Relaxed crystal structures

Fe2Co3Pd5 (P4/mmm), relaxed in r2SCAN:
{"group": "P4/mmm", "cell": {"a": 2.81, "c": 16.714}, "sites": [["Co", "1c", 0.5, 0.5, 0], ["Fe", "2g", 0, 0, 0.0861], ["Co", "2h", 0.5, 0.5, 0.1685], ["Pd", "2g", 0, 0, 0.2679], ["Pd", "2h", 0.5, 0.5, 0.3852], ["Pd", "1b", 0, 0, 0.5]]}

V2FePd3 (P4/mmm), relaxed in r2SCAN:
{"group": "P4/mmm", "cell": {"a": 2.89, "c": 10.052}, "sites": [["Fe", "1a", 0, 0, 0], ["V", "2h", 0.5, 0.5, 0.1456], ["Pd", "2g", 0, 0, 0.3084], ["Pd", "1d", 0.5, 0.5, 0.5]]}

V2FePd3 (P4/mmm), no spin, relaxed in r2SCAN:
{"group": "P4/mmm", "cell": {"a": 2.709, "c": 10.972}, "sites": [["Fe", "1a", 0, 0, 0], ["V", "2h", 0.5, 0.5, 0.1406], ["Pd", "2g", 0, 0, 0.3111], ["Pd", "1d", 0.5, 0.5, 0.5]]}
